Relaxed crystal structures

La2MgPtSe5 (I4/mcm), relaxed in r2SCAN+rVV10:
{"group": "I4/mcm", "cell": {"a": 6.395, "c": 22.868}, "sites": [["La", "8g", 0, 0.5, 0.1168], ["Mg", "4a", 0, 0, 0.25], ["Pt", "4c", 0, 0, 0], ["Se", "4b", 0, 0.5, 0.25], ["Se", "8f", 0, 0, 0.1407], ["Se", "8h", 0.1666, 0.6666, 0]]}

La2MgPtSe5 (Pmc21), relaxed in r2SCAN+rVV10:
{"group": "Pmc2_1", "cell": {"a": 8.283, "b": 13.898, "c": 7.838}, "sites": [["La", "4c", 0.2553, 0.58, 0.43], ["La", "2a", 0, 0.9182, 0.5857], ["La", "2b", 0.5, 0.9188, 0.5849], ["Mg", "2a", 0, 0.6998, 0.8689], ["Mg", "2b", 0.5, 0.6952, 0.8829], ["Pt", "4c", 0.2506, 0.8148, 0.2003], ["Se", "4c", 0.2561, 0.9807, 0.3197], ["Se", "4c", 0.2434, 0.6547, 0.071], ["Se", "2a", 0, 0.8615, 0.0503], ["Se", "2b", 0.5, 0.7608, 0.3411], ["Se", "2a", 0, 0.5346, 0.7092], ["Se", "2b", 0.5, 0.5367, 0.7147], ["Se", "4c", 0.2447, 0.7647, 0.6649]]}

La2MgPtSe5 (P21/c), relaxed in r2SCAN+rVV10:
{"group": "P2_1/c", "cell": {"a": 4.201, "b": 26.822, "c": 7.784, "beta": 86.79}, "sites": [["Pt", "4e", -0.0265, 0.8524, 0.0861], ["La", "4e", 0.2249, 0.9199, 0.4156], ["La", "4e", 0.7101, 0.7817, 0.7719], ["Mg", "4e", 0.2172, 0.956, 0.8705], ["Se", "4e", 0.7476, 0.9393, 0.1173], ["Se", "4e", 0.1988, 0.7685, 0.0524], ["Se", "4e", 0.727, 0.8359, 0.3816], ["Se", "4e", 0.2063, 0.8616, 0.7847], ["Se", "4e", 0.7238, 0.968, 0.6538]]}

La2MgPtSe5 (Pc), relaxed in r2SCAN+rVV10:
{"group": "Pc", "cell": {"a": 4.219, "b": 53.705, "c": 7.761, "beta": 86.68}, "sites": [["Pt", "2a", -0.0147, 0.0499, 0.5045], ["La", "2a", 0.2292, 0.0177, 0.8278], ["La", "2a", 0.7414, 0.0821, 0.1812], ["Se", "2a", 0.7398, 0.0086, 0.5483], ["Se", "2a", 0.2308, 0.0912, 0.4607], ["Se", "2a", 0.7353, 0.059, 0.7986], ["Se", "2a", 0.2353, 0.0407, 0.2104], ["Pt", "2a", -0.0146, 0.1496, 0.0045], ["La", "2a", 0.2292, 0.1819, 0.3277], ["La", "2a", 0.7414, 0.1175, 0.6812], ["Se", "2a", 0.7399, 0.191, 0.0483], ["Se", "2a", 0.2308, 0.1083, 0.9607], ["Se", "2a", 0.7353, 0.1405, 0.2987], ["Se", "2a", 0.2353, 0.1588, 0.7104], ["Pt", "2a", -0.0144, 0.2494, 0.5039], ["La", "2a", 0.2296, 0.2171, 0.8279], ["La", "2a", 0.7413, 0.282, 0.1814], ["Se", "2a", 0.7397, 0.2081, 0.5482], ["Se", "2a", 0.2322, 0.2906, 0.4589], ["Se", "2a", 0.7371, 0.2584, 0.7995], ["Se", "2a", 0.235, 0.2404, 0.2096], ["Pt", "2a", 0, 0.3502, 0], ["La", "2a", 0.2687, 0.3836, 0.3069], ["La", "2a", 0.742, 0.3158, 0.6805], ["Se", "2a", 0.7962, 0.3948, 0.0214], ["Se", "2a", 0.2282, 0.3085, 0.9644], ["Se", "2a", 0.7559, 0.3417, 0.2954], ["Se", "2a", 0.2395, 0.3554, 0.7011], ["Mg", "2a", 0.2677, 0.403, 0.774], ["Se", "2a", 0.7635, 0.405, 0.5431], ["Se", "2a", 0.2702, 0.4491, 0.2659], ["Se", "2a", 0.3076, 0.4512, 0.7986], ["Mg", "2a", 0.7022, 0.4513, 0.5011], ["Mg", "2a", 0.7774, 0.4518, 0.023], ["Mg", "2a", 0.2547, 0.4992, 0.267], ["Se", "2a", 0.7925, 0.4987, 0.5344]]}

La2MgPtSe5 (Cc), relaxed in r2SCAN+rVV10:
{"group": "Cc", "cell": {"a": 4.285, "b": 110.841, "c": 7.709, "beta": 86.17}, "sites": [["Pt", "4a", 0.9853, 0.024, 0.5045], ["La", "4a", 0.2277, 0.0085, 0.827], ["La", "4a", 0.7429, 0.0396, 0.182], ["Se", "4a", 0.7386, 0.0041, 0.5476], ["Se", "4a", 0.232, 0.044, 0.4614], ["Se", "4a", 0.7326, 0.0285, 0.7998], ["Se", "4a", 0.238, 0.0196, 0.2092], ["Pt", "4a", 0.9853, 0.0721, 0.0045], ["La", "4a", 0.2276, 0.0877, 0.327], ["La", "4a", 0.7429, 0.0566, 0.682], ["Se", "4a", 0.7385, 0.0921, 0.0476], ["Se", "4a", 0.232, 0.0522, 0.9614], ["Se", "4a", 0.7326, 0.0677, 0.2998], ["Se", "4a", 0.238, 0.0766, 0.7092], ["Pt", "4a", 0.9857, 0.1202, 0.5045], ["La", "4a", 0.2277, 0.1047, 0.8271], ["La", "4a", 0.7426, 0.1358, 0.1821], ["Se", "4a", 0.7385, 0.1003, 0.5476], ["Se", "4a", 0.2327, 0.1402, 0.4615], ["Se", "4a", 0.7329, 0.1246, 0.8001], ["Se", "4a", 0.2377, 0.1158, 0.2091], ["Pt", "4a", 0.0003, 0.1688, 0.0048], ["La", "4a", 0.2602, 0.1837, 0.3127], ["La", "4a", 0.7429, 0.1527, 0.6823], ["Se", "4a", 0.8219, 0.1902, 0.0361], ["Se", "4a", 0.2291, 0.1484, 0.9626], ["Se", "4a", 0.7484, 0.1641, 0.2993], ["Se", "4a", 0.2396, 0.1723, 0.7076], ["Mg", "4a", 0.1846, 0.1962, 0.7576], ["Se", "4a", 0.727, 0.1969, 0.5328], ["Se", "4a", 0.1863, 0.2206, 0.7512], ["Mg", "4a", 0.704, 0.2203, 0.5632], ["Se", "4a", 0.663, 0.2233, 0.2304], ["Mg", "4a", 0.1832, 0.2273, 0.0624], ["Mg", "4a", 0.6714, 0.2468, 0.2474], ["Se", "4a", 0.1907, 0.2515, 0.0778]]}

La2MgPtSe5 (P21/c), relaxed in r2SCAN+rVV10:
{"group": "P2_1/c", "cell": {"a": 4.126, "b": 10.518, "c": 21.017, "beta": 86.55}, "sites": [["Pt", "4e", -0.0196, 0.3252, 0.8411], ["La", "4e", 0.2451, 0.2464, 0.9685], ["La", "4e", 0.751, 0.4798, 0.7052], ["Mg", "4e", 0.7607, 0.654, 0.8695], ["Se", "4e", 0.7562, 0.1111, 0.8834], ["Se", "4e", 0.2238, 0.5267, 0.808], ["Se", "4e", 0.7533, 0.4399, 0.9383], ["Se", "4e", 0.2907, 0.263, 0.7415], ["Se", "4e", 0.2692, 0.7986, 0.9219]]}

La2MgPtSe5 (P21), relaxed in r2SCAN+rVV10:
{"group": "P2_1", "cell": {"a": 4.196, "b": 7.753, "c": 53.794, "beta": 88.17}, "sites": [["Pt", "2a", 0.2516, 0.5011, 0.0499], ["La", "2a", 0.9997, 0.8261, 0.0177], ["La", "2a", 0.5036, 0.1762, 0.0821], ["Se", "2a", 0.4891, 0.5479, 0.0081], ["Se", "2a", 0.0141, 0.4543, 0.0918], ["Se", "2a", 0.4778, 0.7909, 0.0595], ["Se", "2a", 0.0254, 0.2113, 0.0404], ["Pt", "2a", 0.7548, 0.0012, 0.1498], ["La", "2a", 0.0066, 0.3259, 0.182], ["La", "2a", 0.5029, 0.6762, 0.1176], ["Se", "2a", 0.5169, 0.0479, 0.1916], ["Se", "2a", 0.9923, 0.9543, 0.1079], ["Se", "2a", 0.5286, 0.291, 0.1403], ["Se", "2a", 0.9811, 0.7113, 0.1593], ["Pt", "2a", 0.2597, 0.5, 0.2496], ["La", "2a", 1.0054, 0.826, 0.2173], ["La", "2a", 0.5115, 0.1753, 0.2823], ["Se", "2a", 0.4954, 0.548, 0.2077], ["Se", "2a", 0.0242, 0.4507, 0.2915], ["Se", "2a", 0.4811, 0.7921, 0.259], ["Se", "2a", 0.0327, 0.2106, 0.2402], ["Pt", "2a", 0.7664, -0.007, 0.3506], ["La", "2a", 0.0302, 0.304, 0.384], ["La", "2a", 0.5136, 0.6749, 0.3158], ["Se", "2a", 0.5423, 0.0156, 0.3952], ["Se", "2a", 0.9968, 0.9592, 0.3085], ["Se", "2a", 0.543, 0.2844, 0.3417], ["Se", "2a", 1.0022, 0.6998, 0.3555], ["Mg", "2a", 1.037, 0.7737, 0.4027], ["Se", "2a", 0.5237, 0.5404, 0.4047], ["Se", "2a", 0.0131, 0.2636, 0.4489], ["Se", "2a", 0.0333, 0.7881, 0.4511], ["Mg", "2a", 0.487, 0.5059, 0.4513], ["Mg", "2a", 0.527, 0.0218, 0.4514], ["Mg", "2a", 0.9968, 0.2733, 0.499], ["Se", "2a", 0.5038, 0.5266, 0.4991]]}

La2MgPtSe5 (P21/c), relaxed in r2SCAN+rVV10:
{"group": "P2_1/c", "cell": {"a": 4.189, "b": 28.468, "c": 7.688, "beta": 85.7}, "sites": [["Pt", "4e", 0.4766, 0.8462, 0.3235], ["La", "4e", 0.7357, 0.9074, 0.6404], ["La", "4e", 0.2217, 0.7835, 1.0005], ["Mg", "4e", 0.8331, 0.9485, 0.1241], ["Se", "4e", 0.2949, 0.9296, 0.3469], ["Se", "4e", 0.7092, 0.7672, 0.2825], ["Se", "4e", 0.2257, 0.829, 0.6208], ["Se", "4e", 0.7165, 0.8606, 0.0224], ["Se", "4e", 0.2137, 0.9613, 0.838]]}

La2MgPtSe5 (P21), relaxed in r2SCAN+rVV10:
{"group": "P2_1", "cell": {"a": 4.169, "b": 7.435, "c": 14.369, "beta": 96.14}, "sites": [["Pt", "2a", 0.8468, 0, 0.1925], ["La", "2a", 0.1543, 0.3294, 0.3189], ["La", "2a", 0.5381, 0.6715, 0.0712], ["Mg", "2a", 0.2247, 0.8078, 0.4111], ["Se", "2a", 0.7016, 0.0275, 0.3534], ["Se", "2a", 0.0048, 0.9561, 0.0326], ["Se", "2a", 0.588, 0.2942, 0.1605], ["Se", "2a", 0.1062, 0.7039, 0.2284], ["Se", "2a", 0.6983, 0.5368, 0.4403]]}

La2MgPtSe5 (P21/c), relaxed in r2SCAN:
{"group": "P2_1/c", "cell": {"a": 4.22, "b": 28.623, "c": 7.743, "beta": 85.1}, "sites": [["Pt", "4e", 0.478, 0.8461, 0.3238], ["La", "4e", 0.7329, 0.9073, 0.6414], ["La", "4e", 0.22, 0.7837, 0.0023], ["Mg", "4e", 0.849, 0.9481, 0.1265], ["Se", "4e", 0.3017, 0.9291, 0.3467], ["Se", "4e", 0.7048, 0.767, 0.2828], ["Se", "4e", 0.2267, 0.8296, 0.6212], ["Se", "4e", 0.7152, 0.8605, 0.023], ["Se", "4e", 0.205, 0.9617, 0.8341]]}

La2MgPtSe5 (Pnma), relaxed in r2SCAN+rVV10:
{"group": "Pnma", "cell": {"a": 21.053, "b": 3.963, "c": 10.148}, "sites": [["La", "4c", 0.0852, 0.25, 0.1839], ["La", "4c", 0.2513, 0.25, 0.9595], ["Mg", "4c", 0.4297, 0.25, 0.0614], ["Pt", "4c", 0.113, 0.25, 0.8651], ["Se", "4c", 0.1433, 0.25, 0.4608], ["Se", "4c", 0.3037, 0.25, 0.6627], ["Se", "4c", 0.3283, 0.25, 0.27], ["Se", "4c", 0.4466, 0.25, 0.4536], ["Se", "4c", 0.4974, 0.25, 0.8371]]}

La2PtSe4 (P21/c), relaxed in r2SCAN+rVV10:
{"group": "P2_1/n", "cell": {"a": 4.302, "b": 7.704, "c": 10.629, "beta": 88.06}, "sites": [["Pt", "2a", 0, 0, 0], ["La", "4e", 0.2503, 0.3241, 0.1622], ["Se", "4e", 0.7618, 0.0464, 0.2115], ["Se", "4e", 0.7705, 0.2895, 0.9525]]}
